Relaxed structures: Mo(110) on Mg2SiO4(100) (olivine structure)

The metal film is strained to fit the substrate, and the learned potential PET-MAD placed it. DFT then relaxed the substrate's upper half and the film's two nearest planes, with the rest of the film rigid.

The substrate's slab alone (24 Mg, 48 O and 12 Si atoms), relaxed in r2SCAN+rVV10:
84
Lattice="-5.9557 4.7432 0 -5.9557 -9.4864 0 0 0 29.1495" pbc="T T F"
Mg -7.447 -6.914 5.5
Mg -7.447 -2.17 5.5
Mg -1.492 -2.17 5.5
O -9.093 -6.077 5.678
O -5.801 -6.078 5.678
O -9.093 -1.334 5.678
O -5.801 -1.334 5.678
O -3.137 -1.334 5.678
O -5.801 3.409 5.678
Si -4.469 -6.73 6.356
Si -4.469 -1.987 6.356
Si -4.469 2.757 6.356
O -10.424 -3.578 6.511
O -4.469 -3.578 6.511
O -4.469 1.166 6.511
O -7.447 -8.232 6.859
O -7.447 -3.489 6.859
O -7.447 1.255 6.859
Mg -11.864 -4.72 7.341
Mg -8.986 -4.72 7.342
Mg -5.908 -4.72 7.341
Mg -3.03 -4.72 7.342
Mg -5.908 0.024 7.341
Mg -3.03 0.024 7.342
O -4.469 -6.024 7.875
O -4.469 -1.28 7.875
O -4.469 3.463 7.875
O -7.446 -5.875 8.245
O -7.446 -1.131 8.245
O -1.491 -1.131 8.245
Si -7.446 -7.482 8.363
Si -7.446 -2.739 8.363
Si -7.446 2.004 8.363
O -6.149 -8.187 9.05
O -8.743 -3.445 9.05
O -6.149 -3.444 9.05
O -2.788 -3.445 9.05
O -6.149 1.299 9.05
O -2.788 1.299 9.05
Mg -10.423 -2.413 9.618
Mg -4.467 -2.413 9.618
Mg -4.467 2.331 9.618
Mg -7.446 -4.773 10.202
Mg -7.446 -0.03 10.202
Mg -1.49 -0.03 10.202
O -9.126 -5.814 10.746
O -5.767 -5.814 10.746
O -9.126 -1.071 10.746
O -5.767 -1.071 10.746
O -3.171 -1.071 10.746
O -5.767 3.673 10.746
Si -10.425 -5.108 11.431
Si -4.469 -5.108 11.431
Si -4.469 -0.365 11.431
O -10.424 -3.5 11.55
O -4.469 -3.5 11.55
O -4.469 1.243 11.55
O -7.447 -3.645 11.928
O -7.447 1.098 11.928
O -1.491 1.098 11.928
Mg -8.887 -7.086 12.456
Mg -6.007 -7.086 12.455
Mg -8.887 -2.343 12.456
Mg -6.007 -2.343 12.455
Mg -2.931 -2.343 12.456
Mg -6.007 2.4 12.455
O -10.425 -5.856 12.938
O -4.469 -5.856 12.938
O -4.469 -1.113 12.938
O -7.447 -5.943 13.286
O -7.447 -1.2 13.286
O -1.491 -1.2 13.286
Si -7.447 -4.352 13.447
Si -7.447 0.391 13.447
Si -1.491 0.391 13.447
O -6.115 -8.443 14.124
O -8.779 -3.7 14.124
O -6.115 -3.7 14.124
O -2.823 -3.7 14.124
O -6.115 1.043 14.124
O -2.823 1.043 14.124
Mg -10.425 -4.537 14.296
Mg -4.469 -4.537 14.296
Mg -4.469 0.206 14.296

The strained film alone (52 Mo atoms), relaxed in r2SCAN+rVV10:
52
Lattice="-5.9557 4.7432 0 -5.9557 -9.4864 0 0 0 29.1495" pbc="T T F"
Mo -5.402 -6.649 16.47
Mo -8.15 -5.554 16.47
Mo -10.899 -4.46 16.47
Mo -5.86 -4.095 16.47
Mo -8.609 -3 16.47
Mo -3.569 -2.636 16.47
Mo -6.318 -1.541 16.47
Mo -1.279 -1.176 16.47
Mo -9.067 -0.447 16.47
Mo -4.027 -0.082 16.47
Mo -6.776 1.013 16.47
Mo -1.737 1.378 16.47
Mo -4.486 2.472 16.47
Mo -6.316 -8.657 18.685
Mo -6.774 -6.103 18.685
Mo -9.523 -5.008 18.685
Mo -4.484 -4.643 18.685
Mo -7.232 -3.549 18.685
Mo -2.193 -3.184 18.685
Mo -9.981 -2.454 18.685
Mo -4.942 -2.089 18.685
Mo -7.691 -0.995 18.685
Mo -2.651 -0.63 18.685
Mo -5.4 0.465 18.685
Mo -3.109 1.924 18.685
Mo -5.858 3.019 18.685
Mo -5.4 -6.653 20.978
Mo -8.149 -5.558 20.978
Mo -10.898 -4.464 20.978
Mo -5.858 -4.099 20.978
Mo -8.607 -3.004 20.978
Mo -3.568 -2.639 20.978
Mo -6.317 -1.545 20.978
Mo -1.277 -1.18 20.978
Mo -9.065 -0.45 20.978
Mo -4.026 -0.085 20.978
Mo -6.775 1.009 20.978
Mo -1.735 1.374 20.978
Mo -4.484 2.469 20.978
Mo -6.317 -8.66 23.201
Mo -6.775 -6.106 23.201
Mo -9.524 -5.011 23.201
Mo -4.484 -4.646 23.201
Mo -7.233 -3.551 23.201
Mo -2.193 -3.187 23.201
Mo -9.982 -2.457 23.201
Mo -4.942 -2.092 23.201
Mo -7.691 -0.997 23.201
Mo -2.652 -0.633 23.201
Mo -5.4 0.462 23.201
Mo -3.11 1.921 23.201
Mo -5.859 3.016 23.201
